Relaxed surfaces of Ti6CN5 (C2/m)

Miller indices refer to the conventional cell with roughly a = 5.2 Å, b = 9.0 Å, c = 5.2 Å, beta = 109.5°. A slab's termination, or an adsorbate's site, needn't be the most stable one. Unless it was free, the lattice is the bulk crystal's, which may come from another functional.

A (131) slab (4 C, 20 N and 24 Ti atoms), relaxed in RPBE:
48
Lattice="6.7811 0 0 2.7148 8.1397 0 0 0 21.1858" pbc="T T F"
N 2.715 1.342 7.338
C 5.426 2.714 7.3
N 6.771 6.784 7.342
N 8.136 4.078 7.353
N 4.072 5.438 7.359
N 2.721 8.13 7.354
Ti 4.763 0.696 7.514
Ti 7.447 2.041 7.514
Ti 3.397 3.371 7.513
Ti 6.091 4.724 7.513
Ti 8.813 6.1 7.494
Ti 4.762 7.475 7.524
N 4.745 0.685 9.489
N 0.678 2.036 9.481
N 3.394 3.384 9.489
N 6.097 4.742 9.488
C 8.816 6.104 9.493
N 4.756 7.466 9.487
Ti 2.712 1.357 9.571
Ti 5.428 2.718 9.572
Ti 1.368 4.095 9.579
Ti 4.049 5.433 9.571
Ti 6.802 6.77 9.574
Ti 9.483 8.113 9.58
Ti 4.727 0.692 11.612
Ti 0.698 2.029 11.614
Ti 3.38 3.366 11.607
Ti 6.1 4.744 11.614
Ti 2.036 6.105 11.615
Ti 4.76 7.488 11.606
C 2.713 1.358 11.693
N 5.431 2.719 11.698
N 8.135 4.078 11.697
N 4.069 5.426 11.704
N 6.784 6.776 11.697
N 9.487 8.135 11.698
Ti 2.715 1.361 13.692
Ti 5.438 2.737 13.673
Ti 8.131 4.09 13.673
Ti 4.081 5.42 13.672
Ti 6.765 6.766 13.672
Ti 9.481 8.127 13.662
N 4.757 0.678 13.844
N 0.676 2.023 13.827
N 3.393 3.383 13.833
N 8.813 6.119 13.848
N 4.742 7.471 13.831
C 6.102 4.748 13.886

A (131) slab with N added as an adsorbate (4 C, 21 N and 24 Ti atoms), relaxed in RPBE with the first 24 atoms held:
49
Lattice="6.7811 0 0 2.7148 8.1397 0 0 0 21.1858" pbc="T T F"
C 5.426 2.714 6.05
N 2.715 1.342 6.088
N 8.136 4.078 6.103
N 4.072 5.438 6.109
N 6.771 6.784 6.092
N 2.721 8.13 6.104
Ti 8.813 6.1 6.244
Ti 4.763 0.696 6.264
Ti 7.447 2.041 6.264
Ti 3.397 3.371 6.263
Ti 6.091 4.724 6.263
Ti 4.762 7.475 6.274
N 4.745 0.685 8.239
N 0.678 2.036 8.231
N 3.394 3.384 8.239
N 6.097 4.742 8.238
C 8.816 6.104 8.243
N 4.756 7.466 8.237
Ti 2.712 1.357 8.321
Ti 5.428 2.718 8.322
Ti 1.368 4.095 8.329
Ti 4.049 5.433 8.321
Ti 6.802 6.77 8.324
Ti 9.483 8.113 8.33
Ti 4.766 7.485 10.343
Ti 4.738 0.719 10.356
C 2.715 1.358 10.432
Ti 0.697 2.054 10.38
Ti 3.378 3.369 10.373
Ti 6.104 4.703 10.37
Ti 8.799 6.074 10.367
N 6.782 6.774 10.439
N 9.489 8.131 10.435
N 5.423 2.714 10.47
N 8.133 4.072 10.465
N 4.071 5.429 10.453
Ti 2.692 1.344 12.429
Ti 4.023 5.49 12.419
Ti 6.766 6.847 12.411
Ti 2.711 8.128 12.391
N 0.713 1.942 12.482
Ti 5.422 2.692 12.537
Ti 1.385 4.063 12.533
N 4.737 7.478 12.548
N 4.765 0.693 12.6
N 3.372 3.395 12.591
N 8.801 6.117 12.61
C 6.041 4.855 12.906
N 6.504 3.954 13.776

A (10-1) slab (4 C, 20 N and 24 Ti atoms), relaxed in RPBE:
48
Lattice="6.0652 0 0 0 9.0966 0 0 0 21.2265" pbc="T T F"
C 4.551 4.548 7.322
N 1.524 1.495 7.36
N 4.542 1.504 7.376
N 1.515 4.548 7.372
N 1.524 7.602 7.36
N 4.542 7.592 7.376
Ti 0 0 7.515
Ti 3.031 0 7.547
Ti 3.041 3.047 7.536
Ti 6.058 3.048 7.534
Ti 3.041 6.049 7.536
Ti 6.058 6.048 7.534
C 0.001 0 9.515
N 3.032 0 9.518
N 0 3.036 9.508
N 3.033 3.034 9.501
N 0 6.061 9.508
N 3.033 6.062 9.501
Ti 1.5 1.494 9.599
Ti 4.565 1.493 9.597
Ti 1.509 4.548 9.59
Ti 4.556 4.548 9.598
Ti 1.5 7.602 9.599
Ti 4.565 7.604 9.597
Ti 0.007 0 11.637
Ti 3.025 0 11.628
Ti 0.016 3.054 11.627
Ti 3.017 3.056 11.63
Ti 0.016 6.042 11.627
Ti 3.017 6.041 11.63
N 1.517 1.513 11.718
N 4.548 1.514 11.726
C 1.515 4.548 11.711
N 4.55 4.548 11.709
N 1.517 7.584 11.718
N 4.548 7.582 11.726
Ti 1.523 1.5 13.693
Ti 4.541 1.501 13.691
Ti 1.516 4.548 13.712
Ti 4.551 4.548 13.679
Ti 1.523 7.597 13.693
Ti 4.541 7.595 13.691
N 0.001 0 13.855
C 3.03 0 13.904
N 3.039 3.044 13.851
N 6.058 3.054 13.867
N 6.058 6.043 13.867
N 3.039 6.052 13.851

A (10-1) slab with N added as an adsorbate (4 C, 21 N and 24 Ti atoms), relaxed in RPBE with the first 24 atoms held:
49
Lattice="6.0652 0 0 0 9.0966 0 0 0 21.2265" pbc="T T F"
N 1.524 1.495 6.11
N 4.542 1.504 6.126
N 1.515 4.548 6.122
C 4.551 4.548 6.072
N 1.524 7.602 6.11
N 4.542 7.592 6.126
Ti 0 0 6.265
Ti 3.031 0 6.297
Ti 3.041 3.047 6.286
Ti 6.058 3.048 6.284
Ti 3.041 6.049 6.286
Ti 6.058 6.048 6.284
C 0.001 0 8.265
N 3.032 0 8.268
Ti 1.5 1.494 8.349
Ti 4.565 1.493 8.347
N 0 3.036 8.258
N 3.033 3.034 8.251
Ti 1.509 4.548 8.34
Ti 4.556 4.548 8.348
N 0 6.061 8.258
N 3.033 6.062 8.251
Ti 1.5 7.602 8.349
Ti 4.565 7.604 8.347
Ti 0.016 3.043 10.362
Ti 3.018 3.048 10.367
N 4.554 4.548 10.45
C 1.512 4.55 10.447
Ti 0.018 6.077 10.394
Ti 3.017 6.065 10.401
Ti 0.007 9.075 10.403
Ti 3.028 9.053 10.393
N 1.524 1.507 10.461
N 4.542 1.509 10.469
N 1.514 7.582 10.489
N 4.553 7.582 10.493
Ti 1.497 1.576 12.432
Ti 4.571 1.573 12.431
Ti 1.534 4.54 12.443
Ti 4.539 4.537 12.413
N 3.046 5.963 12.508
N 0.006 0.005 12.631
N 3.042 3.049 12.559
N 6.064 3.049 12.622
N 6.064 6.072 12.613
Ti 1.498 7.574 12.563
Ti 4.565 7.565 12.557
C 3.035 0.122 12.932
N 3.03 8.205 13.803
